Relaxed surfaces of Sc2NiSi6 (Cmmm)

Miller indices refer to the conventional cell with roughly a = 3.8 Å, b = 19.8 Å, c = 3.8 Å. A slab's termination, or an adsorbate's site, needn't be the most stable one. Unless it was free, the lattice is the bulk crystal's, which may come from another functional.

A (041) slab (4 Ni, 8 Sc and 24 Si atoms), relaxed in r2SCAN:
36
Lattice="3.6962 0 0 -1.8481 12.5529 0 0 0 25.6123" pbc="T T F"
Si 0 5.515 7.581
Si 1.848 12.507 7.676
Sc 0 2.687 7.803
Si 0 9.254 7.936
Ni 0 11.418 8.487
Si 1.848 4.481 8.565
Sc 1.848 7.371 8.7
Si 1.848 1.08 9.045
Si 1.848 10.264 9.228
Si 0 2.231 10.509
Sc 0 5.078 10.58
Si 0 8.144 10.644
Si 0 11.445 10.789
Ni 1.848 1.152 11.389
Si 1.848 6.91 11.534
Si 1.848 3.427 11.903
Sc 1.848 9.757 12.03
Si 1.848 12.55 12.248
Si 0 4.494 13.365
Sc 0 7.287 13.583
Si 1.848 1.065 13.709
Si 0 10.135 14.079
Ni 1.848 3.339 14.223
Si 1.848 5.6 14.824
Si 1.848 8.9 14.968
Sc 1.848 11.966 15.032
Si 0 2.261 15.103
Si 0 6.781 16.384
Si 1.848 3.411 16.567
Sc 0 9.673 16.912
Si 1.848 0.01 17.047
Ni 1.848 5.626 17.126
Si 1.848 7.79 17.676
Sc 0 1.804 17.809
Si 0 4.537 17.937
Si 1.848 11.529 18.032

A (010) slab (4 Ni, 8 Sc and 24 Si atoms), relaxed in r2SCAN with the first 18 atoms held:
36
Lattice="5.2684 0 0 0.0822 5.2678 0 0 0 32.9196" pbc="T T F"
Si 0 0 12.611
Si 2.634 0 12.59
Si 0.041 2.634 12.59
Si 2.675 2.634 12.611
Ni 1.338 1.317 14
Ni 4.013 3.951 14
Si 0 0 15.389
Si 2.634 0 15.41
Si 0.041 2.634 15.41
Si 2.675 2.634 15.389
Sc 3.972 1.317 17.51
Sc 1.379 3.951 17.51
Si 1.338 1.317 18.29
Si 4.013 3.951 18.29
Si 2.634 0 19.77
Si 0.041 2.634 19.77
Sc 0 0 20.55
Sc 2.675 2.634 20.55
Sc 0 0 7.674
Sc 2.675 2.634 7.674
Si 2.634 0 8.182
Si 0.041 2.634 8.181
Si 1.338 1.317 9.733
Si 4.013 3.951 9.733
Sc 3.971 1.317 10.502
Sc 1.379 3.951 10.502
Si 1.237 1.42 22.69
Si 4.069 1.412 22.704
Si 4.114 3.848 22.69
Si 1.282 3.855 22.704
Ni 2.634 0 23.674
Ni 0.041 2.634 24.423
Si 1.485 1.168 25.397
Si 3.824 1.171 25.382
Si 1.527 4.097 25.382
Si 3.866 4.1 25.397

A (130) slab (4 Ni, 8 Sc and 24 Si atoms), relaxed in r2SCAN:
36
Lattice="3.7543 0 0 0 11.4863 0 0 0 26.944" pbc="T T F"
Si 1.877 6.775 7.398
Si 1.877 3.012 7.871
Si 0 11.262 8.109
Sc 0 4.966 8.545
Sc 0 8.465 8.468
Ni 1.877 0.922 8.705
Si 0 2.175 9.253
Si 1.877 10.264 9.569
Si 1.877 6.79 9.708
Si 1.877 4.572 10.585
Si 1.877 1.244 10.981
Si 0 9.392 11.189
Sc 0 6.624 11.714
Ni 1.877 10.586 11.89
Sc 0 3.076 11.97
Si 0 0.323 12.559
Si 1.877 8.432 12.772
Si 1.877 5.034 12.977
Si 1.877 2.884 13.967
Si 1.877 10.972 14.172
Si 0 7.595 14.385
Sc 0 4.843 14.974
Ni 1.877 8.819 15.054
Sc 0 1.294 15.23
Si 0 10.012 15.755
Si 1.877 6.674 15.963
Si 1.877 3.346 16.359
Si 1.877 1.128 17.236
Si 1.877 9.14 17.375
Si 0 5.743 17.691
Ni 1.877 6.996 18.239
Sc 0 2.952 18.399
Sc 0 10.939 18.476
Si 0 8.143 18.835
Si 1.877 4.906 19.073
Si 1.877 1.143 19.546

A (131) slab (10 Ni, 20 Sc and 60 Si atoms), relaxed in r2SCAN:
90
Lattice="10.5368 0 0 -1.3787 10.8077 0 0 0 27.158" pbc="T T F"
Si 6.58 6.803 8.032
Si 0.453 9.369 8.018
Si 7.223 9.321 8.118
Si 1.296 6.91 8.225
Si 5.13 10.311 8.222
Si 2.614 10.218 8.32
Sc 9.126 7.473 8.604
Sc 3.903 7.647 8.613
Sc 7.819 4.285 8.747
Sc 2.51 4.215 8.794
Si -0.069 5.111 8.845
Si 5.146 5.127 8.834
Ni 9.13 10.372 8.852
Si 3.737 1.637 9.121
Si 6.795 1.671 9.104
Si 1.203 1.659 9.304
Si 9.309 1.686 9.284
Ni 1.046 10.676 10.044
Ni 6.698 10.7 10.031
Si 2.545 9.008 10.619
Si 5.232 9.019 10.613
Si 3.913 5.846 10.728
Si -0.111 8.883 10.664
Si 7.931 8.948 10.693
Si 9.182 5.84 10.772
Sc 5.253 3.219 10.99
Sc 6.53 6.562 10.993
Sc 1.259 6.533 11.074
Sc 0.001 3.335 11.186
Si 7.882 3.963 11.424
Si 2.629 4.002 11.481
Si 3.903 0.811 11.588
Si 6.654 0.825 11.612
Si 9.289 0.854 11.729
Si 1.302 0.892 11.758
Ni 3.897 9.887 12.295
Ni 9.226 9.822 12.437
Si 7.907 8.008 13.047
Si 5.244 8.081 13.022
Si 0.014 8.037 13.131
Si 2.627 8.06 13.059
Si 6.584 4.884 13.183
Si 1.346 4.901 13.303
Sc 3.959 5.612 13.475
Sc 9.228 5.584 13.502
Sc 2.688 2.307 13.683
Sc 7.956 2.335 13.656
Si 5.301 3.018 13.855
Si 0.063 3.035 13.975
Si 5.255 10.69 14.027
Si 0.024 10.646 14.136
Si 2.642 10.667 14.099
Si 7.898 10.719 14.111
Ni 6.579 8.905 14.721
Ni 1.371 8.84 14.863
Si 5.345 7.027 15.4
Si 7.895 7.065 15.429
Si -0.007 7.094 15.546
Si 2.744 7.108 15.57
Si 4.018 3.917 15.677
Si 9.302 3.957 15.734
Sc 6.646 4.584 15.972
Sc 5.389 1.386 16.084
Sc 0.117 1.357 16.165
Sc 1.395 4.701 16.168
Si 2.734 2.073 16.43
Si 8.002 2.079 16.386
Si 0.037 9.708 16.545
Si 2.724 9.719 16.539
Si 5.379 9.844 16.494
Si 7.874 9.779 16.465
Ni 9.107 8.027 17.127
Ni 4.222 8.05 17.114
Si 7.875 6.234 17.874
Si 5.444 6.26 17.854
Si 2.91 6.282 18.037
Si -0.147 6.248 18.054
Si 1.501 2.792 18.324
Si 6.716 2.808 18.313
Ni 6.676 8.355 18.306
Sc 9.365 3.634 18.411
Sc 4.137 3.704 18.364
Sc 2.744 0.272 18.545
Sc 8.058 0.446 18.554
Si 2.655 8.509 18.838
Si 5.351 1.01 18.933
Si 0.138 8.415 18.936
Si 8.582 9.406 19.04
Si 0.067 1.116 19.126
Si 4.815 9.358 19.14

A (110) slab (3 Ni, 6 Sc and 18 Si atoms), relaxed in r2SCAN with the first 9 atoms held:
27
Lattice="3.7543 0 0 0 10.228 0 0 0 25.2819" pbc="T T F"
Si 0 8.528 11.085
Ni 1.877 9.894 11.336
Si 0 1.032 11.587
Si 1.877 3.885 12.112
Sc 0 6.108 12.52
Si 1.877 8.174 12.899
Si 1.877 0.719 13.409
Sc 0 2.784 13.788
Si 1.877 5.007 14.197
Si 0 9.287 7.624
Ni 1.877 0.285 7.911
Si 0 1.528 8.044
Si 1.877 4.752 8.395
Sc 0 6.721 8.782
Si 1.877 8.729 9.308
Si 1.877 1.467 9.825
Sc 0 3.509 10.088
Si 1.877 5.658 10.538
Si 0 7.812 14.81
Ni 1.877 9.227 14.886
Si 0 0.329 15.279
Si 1.877 3.243 15.765
Sc 0 5.422 16.314
Si 1.877 7.68 16.589
Si 1.877 10.081 17.041
Sc 0 2.042 17.442
Si 1.877 3.994 17.94

A (151) slab (5 Ni, 10 Sc and 30 Si atoms), relaxed in r2SCAN:
45
Lattice="5.2684 0 0 1.2144 12.0231 0 0 0 24.397" pbc="T T F"
Si 3.956 4.542 7.506
Si 1.245 4.583 7.494
Si 1.193 9.919 7.475
Sc 2.45 7.204 7.573
Si 5.096 8.07 7.821
Ni 2.605 2.718 7.866
Sc 3.785 10.542 8.031
Si 1.182 0.993 8.203
Si 4.042 0.97 8.168
Si 1.289 3.291 9.651
Si 3.899 3.283 9.668
Sc 5.183 5.846 9.671
Si 3.823 8.445 9.811
Ni 5.227 1.444 10.144
Si 2.54 6.491 10.155
Sc 1.172 9.06 10.216
Si 2.499 11.573 10.31
Si 5.138 11.558 10.287
Si 1.32 1.891 11.93
Sc 2.61 4.388 11.936
Si 3.921 1.912 11.958
Si 1.235 7.012 12.074
Ni 2.634 0 12.199
Si 5.248 5.011 12.323
Si 2.562 10.111 12.439
Sc 3.873 7.635 12.461
Si 5.162 10.132 12.467
Si 3.984 0.45 14.087
Si 1.344 0.465 14.11
Sc 5.31 2.963 14.181
Si 3.943 5.532 14.242
Ni 1.255 10.579 14.253
Si 2.66 3.578 14.586
Sc 1.3 6.177 14.726
Si 2.583 8.74 14.729
Si 5.194 8.732 14.746
Si 5.301 11.03 16.194
Si 2.441 11.053 16.229
Sc 2.698 1.481 16.366
Ni 3.877 9.305 16.531
Si 1.387 3.953 16.576
Sc 4.033 4.819 16.824
Si 5.29 2.104 16.922
Si 5.238 7.44 16.903
Si 2.527 7.481 16.891

A (150) slab (4 Ni, 8 Sc and 24 Si atoms), relaxed in r2SCAN:
36
Lattice="3.7543 0 0 0 13.6595 0 0 0 25.0925" pbc="T T F"
Sc 0 11.073 7.579
Si 0 0.204 7.738
Si 1.877 9.297 8.141
Si 1.877 3.42 8.281
Si 1.877 7.024 8.541
Ni 1.877 1.202 8.593
Si 1.877 12.589 8.921
Si 0 2.284 9.416
Sc 0 5.142 9.376
Sc 0 8.599 10.042
Si 0 11.396 10.313
Si 1.877 1.028 10.897
Si 1.877 6.723 10.9
Si 1.877 4.364 11.295
Ni 1.877 12.394 11.253
Si 1.877 10.074 11.524
Si 0 13.425 12.182
Sc 0 2.592 12.286
Sc 0 6.067 12.807
Si 0 8.893 12.91
Si 1.877 12.244 13.569
Si 1.877 4.295 13.797
Ni 1.877 9.924 13.839
Si 1.877 1.936 14.193
Si 1.877 7.631 14.195
Si 0 10.922 14.779
Sc 0 0.06 15.05
Sc 0 3.517 15.716
Si 0 6.375 15.676
Si 1.877 9.73 16.171
Ni 1.877 7.457 16.499
Si 1.877 1.635 16.551
Si 1.877 5.238 16.811
Si 1.877 13.021 16.951
Si 0 8.455 17.354
Sc 0 11.246 17.513
